Relaxed surfaces of Ti3Cu2C2 (R-3m)

Miller indices refer to the conventional cell with roughly a = 3.1 Å, c = 31.3 Å. A slab's termination, or an adsorbate's site, needn't be the most stable one. Unless it was free, the lattice is the bulk crystal's, which may come from another functional.

A (0001) slab (2 C, 2 Cu and 3 Ti atoms), relaxed in r2SCAN:
7
Lattice="3.0566 0 0 -1.5283 2.6471 0 0 0 23.532" pbc="T T F"
Cu 0 0 7.418
Ti 0 1.765 9.394
C 1.528 0.882 10.471
Ti 0 0 11.766
C 0 1.765 13.061
Ti 1.528 0.882 14.138
Cu 0 0 16.114

A (0001) slab with H added as an adsorbate (8 C, 8 Cu, 1 H and 12 Ti atoms), relaxed in r2SCAN with the first 16 atoms held:
29
Lattice="6.1133 0 0 -3.0566 5.2942 0 0 0 23.532" pbc="T T F"
Cu 0 0 6.168
Cu 3.057 0 6.168
Cu -1.528 2.647 6.168
Cu 1.528 2.647 6.168
Ti 0 1.765 8.144
Ti 3.057 1.765 8.144
Ti -1.528 4.412 8.144
Ti 1.528 4.412 8.144
C 1.528 0.882 9.221
C 4.585 0.882 9.221
C 0 3.529 9.221
C 3.057 3.529 9.221
Ti 0 0 10.516
Ti 3.057 0 10.516
Ti -1.528 2.647 10.516
Ti 1.528 2.647 10.516
C 0.005 1.762 11.822
C 3.051 1.762 11.822
C -1.528 4.418 11.822
C 1.528 4.412 11.792
Ti 1.528 0.882 12.948
Ti 4.585 0.877 12.871
Ti 0.005 3.532 12.871
Ti 3.052 3.532 12.871
Cu -1.528 2.647 14.835
Cu 1.528 2.781 14.879
Cu 0.116 5.227 14.879
Cu 2.941 5.227 14.879
H 1.528 0.882 14.97

A (0001) slab with H added as an adsorbate (8 C, 8 Cu, 1 H and 12 Ti atoms), relaxed in r2SCAN with the first 16 atoms held:
29
Lattice="6.1133 0 0 -3.0566 5.2942 0 0 0 23.532" pbc="T T F"
Cu 0 0 6.168
Cu 3.057 0 6.168
Cu -1.528 2.647 6.168
Cu 1.528 2.647 6.168
Ti 0 1.765 8.144
Ti 3.057 1.765 8.144
Ti -1.528 4.412 8.144
Ti 1.528 4.412 8.144
C 1.528 0.882 9.221
C 4.585 0.882 9.221
C 0 3.529 9.221
C 3.057 3.529 9.221
Ti 0 0 10.516
Ti 3.057 0 10.516
Ti -1.528 2.647 10.516
Ti 1.528 2.647 10.516
C -0.014 1.773 11.817
C 3.07 1.773 11.817
C -1.528 4.396 11.817
C 1.528 4.412 11.759
Ti 1.528 0.882 12.848
Ti 4.585 0.848 12.91
Ti 0.029 3.546 12.91
Ti 3.027 3.546 12.91
H 1.528 4.412 14.253
Cu 0.262 0.151 14.907
Cu 2.795 0.151 14.907
Cu 1.528 2.345 14.907
Cu -1.528 2.647 14.851

A (0001) slab with H added as an adsorbate (8 C, 8 Cu, 1 H and 12 Ti atoms), relaxed in r2SCAN with the first 16 atoms held:
29
Lattice="6.1133 0 0 -3.0566 5.2942 0 0 0 23.532" pbc="T T F"
Cu 0 0 6.168
Cu 3.057 0 6.168
Cu -1.528 2.647 6.168
Cu 1.528 2.647 6.168
Ti 0 1.765 8.144
Ti 3.057 1.765 8.144
Ti -1.528 4.412 8.144
Ti 1.528 4.412 8.144
C 1.528 0.882 9.221
C 4.585 0.882 9.221
C 0 3.529 9.221
C 3.057 3.529 9.221
Ti 0 0 10.516
Ti 3.057 0 10.516
Ti -1.528 2.647 10.516
Ti 1.528 2.647 10.516
C 0 1.759 11.805
C 3.057 1.765 11.82
C -1.533 4.415 11.805
C 1.533 4.415 11.805
Ti 1.516 0.875 12.904
Ti 4.598 0.875 12.904
Ti 0 3.529 12.866
Ti 3.057 3.544 12.904
Cu -1.416 2.712 14.885
Cu 1.416 2.712 14.885
Cu 0 5.165 14.885
Cu 0 0 14.992
H 0 0 16.531

A (0001) slab (8 C, 8 Cu and 12 Ti atoms), relaxed in r2SCAN with the first 16 atoms held:
28
Lattice="6.1133 0 0 -3.0566 5.2942 0 0 0 23.532" pbc="T T F"
Cu 0 0 6.168
Cu 3.057 0 6.168
Cu -1.528 2.647 6.168
Cu 1.528 2.647 6.168
Ti 0 1.765 8.144
Ti 3.057 1.765 8.144
Ti -1.528 4.412 8.144
Ti 1.528 4.412 8.144
C 1.528 0.882 9.221
C 4.585 0.882 9.221
C 0 3.529 9.221
C 3.057 3.529 9.221
Ti 0 0 10.516
Ti 3.057 0 10.516
Ti -1.528 2.647 10.516
Ti 1.528 2.647 10.516
C 0.009 1.76 11.815
C 3.048 1.76 11.815
C -1.528 4.422 11.815
C 1.528 4.412 11.802
Ti 1.528 0.882 12.917
Ti 4.585 0.883 12.879
Ti 0 3.529 12.879
Ti 3.057 3.529 12.879
Cu -1.528 2.647 14.862
Cu 1.528 2.857 14.877
Cu 0.182 5.189 14.877
Cu 2.875 5.189 14.877
